Relaxed surfaces of AsBO4 (I-4)

Miller indices refer to the conventional cell with roughly a = 4.5 Å, c = 6.8 Å. A slab's termination, or an adsorbate's site, needn't be the most stable one. Unless it was free, the lattice is the bulk crystal's, which may come from another functional.

A (100) slab (5 As, 5 B and 20 O atoms), relaxed in r2SCAN+rVV10:
30
Lattice="4.4365 0 0 0 6.8076 0 0 0 25.2029" pbc="T T F"
O 0.716 5.796 6.851
O 3.094 0.827 7.525
As 0.036 6.689 7.982
B 2.322 1.46 8.457
O 1.027 1.154 8.726
O 2.912 2.507 9.162
O 3.751 5.983 9.384
O 0.98 4.327 9.641
B 4.427 5.16 10.346
As 2.19 3.445 10.393
O 3.431 4.343 11.083
O 0.731 5.92 11.378
O 1.486 2.519 11.611
O 3.212 0.922 11.874
As 0 0.013 12.601
B 2.218 1.717 12.601
O 1.225 0.922 13.328
O 2.95 2.519 13.592
O 3.706 5.92 13.825
O 1.006 4.343 14.12
As 2.246 3.445 14.81
B 0.009 5.16 14.857
O 3.457 4.327 15.562
O 0.685 5.983 15.819
O 1.524 2.507 16.041
O 3.409 1.154 16.477
B 2.114 1.46 16.746
As 4.401 6.689 17.221
O 1.342 0.827 17.678
O 3.721 5.796 18.351

A (112) slab (5 As, 5 B and 20 O atoms), relaxed in r2SCAN+rVV10 with the first 12 atoms held:
30
Lattice="4.6289 0 0 0 6.2742 0 0 0 25.6043" pbc="T T F"
O 2.455 1.757 11.554
O 0.105 5.922 11.744
O 4.479 3.489 12.021
O 1.978 4.517 12.071
As 2.88 3.137 12.424
B 0.565 4.706 12.424
O 0.329 4.894 13.86
O 2.608 2.785 14.051
O 2.353 0.352 14.328
O 4.48 1.38 14.378
As 0.754 0 14.731
B 3.068 1.569 14.731
O 2.005 1.718 6.814
O 4.023 3.544 7.391
As 2.422 2.965 7.72
O 1.532 4.469 7.663
B 0.228 4.381 8.062
O 4.382 5.069 9.163
O 2.267 2.781 9.436
O 1.997 0.34 9.725
O 4.128 1.418 9.79
As 0.397 0.047 10.128
B 2.699 1.597 10.114
O 2.841 1.713 16.154
O 0.429 5.726 16.309
O 2.322 4.378 16.645
B 0.961 4.47 16.66
O 0.192 3.393 16.935
As 3.156 2.957 17.283
O 2.868 2.599 18.805

A (100) slab (8 As, 8 B and 32 O atoms), relaxed in r2SCAN+rVV10 with the first 16 atoms held:
48
Lattice="4.4365 0 0 0 6.8076 0 0 0 31.8577" pbc="T T F"
O 1.225 0.903 13.329
O 2.945 2.501 13.595
O 3.709 5.905 13.826
O 0.993 4.306 14.093
As 2.218 3.404 14.82
B 0 5.106 14.82
O 3.443 4.306 15.547
O 0.727 5.905 15.813
O 1.491 2.501 16.045
O 3.212 0.903 16.311
As 0 0 17.038
B 2.218 1.702 17.038
O 1.225 0.903 17.765
O 2.945 2.501 18.031
O 3.709 5.905 18.263
O 0.993 4.306 18.529
O 0.719 5.778 6.851
O 3.096 0.808 7.526
As 0.038 6.669 7.982
B 2.325 1.439 8.459
O 1.03 1.132 8.728
O 2.914 2.486 9.165
O 3.752 5.962 9.383
O 0.979 4.304 9.641
B 4.427 5.139 10.345
As 2.19 3.424 10.394
O 3.43 4.324 11.084
O 0.732 5.9 11.377
O 1.487 2.497 11.611
O 3.211 0.901 11.875
B 2.221 1.699 12.605
As 0.003 6.803 12.598
As 2.215 3.399 19.26
B 4.434 5.103 19.253
O 3.444 4.305 19.982
O 0.732 5.901 20.247
O 1.486 2.496 20.481
O 3.225 0.921 20.774
As 0.028 0.021 21.464
B 2.228 1.735 21.512
O 1.239 0.9 22.217
O 2.903 2.558 22.475
O 3.741 5.89 22.693
O 1.189 4.536 23.13
B 4.33 4.843 23.399
As 2.181 3.266 23.875
O 3.558 4.212 24.332
O 1.499 2.375 25.007
